Relaxed structures from a DFT study of one Nb atom on free-standing monolayer 1H-WSe2 with one Se vacancy in the upper face

They can include metastable forms and reference structures, such as a clean host or a free molecule. Learned potentials proposed many of the starting structures, and made any amorphous part.

A slab (NbSe53W27, net moment 3 μB), relaxed in r2SCAN+rVV10:
81
Lattice="14.8463 8.5715 0 -14.8463 8.5715 0 0 0 17" pbc="T T F"
Se 11.534 9.149 6.257
Se -1.35 13.979 6.43
Se -1.59 3.163 6.542
Se -0.008 17.082 6.455
Se 1.691 2.846 6.675
Se 0.042 5.863 6.743
Se -11.546 8.542 6.719
Se 1.793 14.188 6.671
Se -5.002 2.973 6.755
Se -6.602 5.718 6.847
Se 3.31 5.722 6.833
Se -3.311 5.835 6.768
Se -8.264 8.539 6.822
Se -9.894 11.395 6.822
Se 0.067 11.353 6.839
Se 5.003 14.212 6.827
Se 6.551 5.652 6.874
Se -4.961 8.603 6.856
Se -1.647 8.647 6.852
Se 1.715 8.609 6.862
Se 5.026 8.554 6.931
Se 6.638 11.334 6.903
Se -6.606 11.439 6.948
Se 3.366 11.38 6.878
Se -3.371 11.459 6.909
Se 8.322 8.427 6.982
Se 9.987 5.792 7.261
Nb 12.361 7.274 7.55
W -1.502 1.21 8.051
W 0.133 15.226 8.188
W 0.049 3.896 8.312
W -13.346 9.431 8.252
W 3.264 3.759 8.44
W -3.265 3.891 8.365
W 10.085 9.654 8.403
W -1.622 12.328 8.445
W 3.296 15.209 8.414
W -6.575 3.809 8.517
W -8.26 6.647 8.504
W -4.944 6.688 8.497
W -1.635 6.709 8.454
W 1.658 6.693 8.487
W -9.955 9.478 8.458
W -6.652 9.463 8.527
W -3.313 9.544 8.543
W 0.044 9.524 8.533
W 4.993 12.344 8.543
W 1.683 12.394 8.48
W 6.511 3.768 8.574
W 4.923 6.619 8.559
W 3.346 9.509 8.57
W 6.702 9.454 8.591
W 8.043 6.448 8.705
W -5.003 12.318 8.71
W 10.64 6.92 9.412
Se -1.735 14.474 9.846
Se -1.542 2.912 9.939
Se 1.535 2.72 9.988
Se -11.749 8.554 10.027
Se 11.968 8.892 9.986
Se -4.836 2.905 10.116
Se -3.262 5.716 10.111
Se 0.005 5.701 10.092
Se 1.581 14.384 10.073
Se 3.217 5.635 10.158
Se -6.589 5.718 10.171
Se -8.342 8.526 10.171
Se 5.001 8.537 10.237
Se 8.584 8.471 10.226
Se -4.964 8.554 10.193
Se -1.635 8.564 10.174
Se 1.673 8.556 10.208
Se -10.024 11.336 10.162
Se -6.735 11.268 10.239
Se -3.217 11.426 10.232
Se 3.307 11.449 10.199
Se 6.668 11.391 10.22
Se 0.026 11.471 10.16
Se 4.913 14.289 10.153
Se 6.378 5.596 10.335
Se -5.383 13.858 10.743

A slab (NbSe53W27, net moment 3 μB), relaxed in r2SCAN+rVV10:
81
Lattice="14.8463 8.5715 0 -14.8463 8.5715 0 0 0 17" pbc="T T F"
Nb 11.579 6.685 6.002
Se 0.022 0.013 7.385
Se 11.573 8.734 7.493
Se -1.496 14.228 7.494
Se 1.675 2.84 7.61
Se -4.963 2.891 7.637
Se -1.638 2.888 7.574
Se -9.876 5.719 7.643
Se 0.014 5.731 7.643
Se 9.813 5.666 7.574
Se -11.55 8.603 7.61
Se 8.232 8.584 7.622
Se -3.296 11.409 7.622
Se 0.021 11.4 7.638
Se 1.681 14.281 7.574
Se 4.955 2.861 7.662
Se -6.594 5.728 7.668
Se -3.296 5.723 7.654
Se 3.302 5.71 7.667
Se 6.577 5.714 7.659
Se -8.251 8.577 7.667
Se -4.949 8.569 7.674
Se -1.641 8.566 7.661
Se 1.663 8.568 7.668
Se 4.946 8.573 7.674
Se -6.609 11.411 7.659
Se 3.308 11.428 7.655
Se 6.598 11.439 7.661
W -1.504 0.934 9.149
W 11.62 6.71 9.134
W 0.058 15.375 9.149
W 1.523 0.88 9.2
W -6.596 3.82 9.325
W -3.279 3.793 9.29
W 0.011 3.788 9.265
W 3.295 3.79 9.317
W 6.604 3.813 9.328
W -11.561 6.687 9.265
W -8.251 6.675 9.33
W -4.939 6.663 9.335
W -1.64 6.658 9.321
W 1.655 6.661 9.33
W 4.946 6.663 9.338
W 8.241 6.694 9.298
W -9.917 9.531 9.317
W -6.604 9.524 9.338
W -3.288 9.532 9.322
W 0.01 9.522 9.325
W 3.3 9.535 9.335
W 6.611 9.53 9.322
W 9.899 9.532 9.269
W -4.928 12.362 9.298
W -1.642 12.379 9.269
W 1.645 12.408 9.29
W 4.945 12.394 9.321
Se 11.684 8.566 10.825
Se -1.585 14.408 10.825
Se 1.591 2.747 10.923
Se -1.585 2.751 10.909
Se 9.998 5.772 10.868
Se -11.673 8.576 10.923
Se 1.591 14.396 10.909
Se 4.941 2.853 10.991
Se -9.933 5.741 10.97
Se -6.598 5.717 10.998
Se -3.278 5.68 10.983
Se 0.005 5.67 10.97
Se 3.291 5.689 10.998
Se 6.624 5.725 10.989
Se -8.274 8.578 10.998
Se -4.937 8.577 10.996
Se -1.642 8.568 10.989
Se 1.652 8.571 10.998
Se 4.959 8.58 10.996
Se 8.291 8.583 10.971
Se -6.576 11.446 10.989
Se 6.599 11.438 10.989
Se 9.925 11.41 10.961
Se -3.268 11.461 10.971
Se -0.002 11.462 10.961
Se 3.28 11.465 10.983

A slab (NbSe53W27, net moment 5 μB), relaxed in r2SCAN+rVV10:
81
Lattice="14.8463 8.5715 0 -14.8463 8.5715 0 0 0 17" pbc="T T F"
Se -0.01 17.135 6.65
Se -1.66 2.893 6.792
Se 1.641 2.894 6.792
Se -11.515 8.524 6.798
Se 11.495 8.524 6.798
Se -1.664 14.271 6.837
Se 1.644 14.271 6.837
Se -6.597 5.698 6.898
Se -3.313 5.702 6.894
Se 3.293 5.702 6.894
Se 6.577 5.698 6.898
Se -0.01 5.751 6.856
Se -8.252 8.555 6.89
Se -4.956 8.559 6.908
Se -1.664 8.574 6.9
Se 1.644 8.574 6.9
Se 4.936 8.559 6.908
Se 8.231 8.555 6.89
Se -9.91 11.415 6.876
Se -6.615 11.406 6.899
Se -3.307 11.419 6.897
Se -0.01 11.42 6.889
Se 3.286 11.42 6.898
Se 6.595 11.406 6.899
Se 9.89 11.415 6.876
Se -4.983 14.252 6.871
Se 4.963 14.252 6.871
W 1.578 0.917 8.371
W 13.249 9.487 8.372
W -3.29 3.768 8.53
W -0.01 3.816 8.477
W 3.27 3.769 8.529
W -9.933 9.507 8.525
W 9.912 9.507 8.525
W -1.647 12.393 8.544
W 1.626 12.393 8.545
W -3.308 15.218 8.495
W 3.288 15.219 8.495
W -0.01 15.345 8.454
W -8.259 6.647 8.553
W -4.953 6.649 8.569
W 4.933 6.649 8.569
W 8.238 6.647 8.553
W -1.656 6.657 8.551
W 1.636 6.657 8.551
W -6.615 9.505 8.568
W -3.309 9.521 8.571
W -0.01 9.523 8.565
W 3.289 9.521 8.571
W 6.594 9.506 8.568
W -8.269 12.361 8.559
W -4.962 12.368 8.557
W 4.942 12.368 8.557
W 8.249 12.361 8.559
Se -11.668 8.548 10.137
Se 11.648 8.547 10.137
Se -1.571 2.749 10.158
Se 1.552 2.75 10.157
Se -6.609 5.696 10.227
Se -3.291 5.669 10.213
Se -0.01 5.682 10.196
Se 3.271 5.669 10.213
Se 6.589 5.695 10.227
Se -8.293 8.556 10.213
Se -4.959 8.558 10.234
Se -1.658 8.559 10.228
Se 1.637 8.559 10.228
Se 4.939 8.558 10.235
Se 8.273 8.556 10.213
Se -9.935 11.397 10.206
Se -6.614 11.415 10.227
Se -3.296 11.444 10.223
Se -0.01 11.443 10.22
Se 3.275 11.445 10.223
Se 6.594 11.415 10.227
Se 9.915 11.396 10.207
Se -4.938 14.284 10.201
Se 4.918 14.284 10.201
Se -1.613 14.374 10.171
Se 1.593 14.375 10.171
Nb -0.011 0.227 10.35

A slab (NbSe53W27, net moment 3 μB), relaxed in r2SCAN+rVV10:
81
Lattice="14.8463 8.5715 0 -14.8463 8.5715 0 0 0 17" pbc="T T F"
Se 11.084 8.874 5.65
Nb 12.249 8.271 7.568
Se 0.006 17.121 7.66
Se 1.652 2.833 7.929
Se -0.005 5.691 7.947
Se -11.574 8.596 7.914
Se -0.013 11.42 7.938
Se 3.304 11.415 7.947
Se -1.67 14.326 7.872
Se 1.628 14.277 7.882
Se 4.959 14.271 7.934
Se -1.688 2.754 7.984
Se -6.58 5.677 7.969
Se -3.299 5.674 7.972
Se 3.309 5.695 7.969
Se 6.615 5.712 7.992
Se 9.902 5.743 7.986
Se -8.249 8.562 7.961
Se -4.951 8.554 7.975
Se -1.655 8.553 7.961
Se 1.662 8.556 7.957
Se 4.984 8.556 7.978
Se 8.344 8.553 7.995
Se 9.944 11.334 7.988
Se -9.89 11.424 7.965
Se -6.593 11.43 7.984
Se -3.315 11.422 7.961
Se 6.627 11.399 7.969
W 1.497 0.884 9.525
W -0.005 15.36 9.483
W -3.29 3.767 9.644
W -0.006 3.768 9.601
W 3.29 3.775 9.623
W -8.251 6.649 9.616
W -4.94 6.643 9.636
W -1.646 6.642 9.625
W 1.648 6.645 9.62
W 4.951 6.652 9.645
W 10.052 9.432 9.643
W -9.923 9.514 9.613
W -6.605 9.509 9.637
W -3.297 9.52 9.63
W 0.002 9.518 9.611
W 3.31 9.518 9.623
W 6.639 9.507 9.646
W 8.272 12.342 9.639
W -8.251 12.369 9.647
W -4.936 12.388 9.649
W -1.655 12.399 9.6
W 1.63 12.397 9.586
W 4.95 12.372 9.612
W 3.263 15.246 9.555
W -1.426 0.878 9.679
W 8.276 6.658 9.662
W 11.544 6.696 9.681
Se 1.593 2.737 11.243
Se -11.68 8.561 11.219
Se -1.562 14.365 11.236
Se 1.581 14.381 11.202
Se -1.6 2.81 11.301
Se -6.6 5.689 11.291
Se -3.287 5.686 11.301
Se 0.007 5.675 11.277
Se 3.284 5.681 11.294
Se 6.599 5.705 11.314
Se -8.279 8.55 11.286
Se -4.946 8.557 11.297
Se -1.639 8.559 11.284
Se 1.651 8.562 11.279
Se 4.962 8.568 11.3
Se 8.331 8.578 11.304
Se 11.736 8.56 11.35
Se -9.916 11.399 11.297
Se -6.595 11.413 11.305
Se -3.269 11.442 11.292
Se -0.007 11.443 11.26
Se 3.28 11.448 11.269
Se 6.601 11.422 11.293
Se 9.929 11.358 11.3
Se -4.943 14.276 11.343
Se 4.906 14.295 11.253
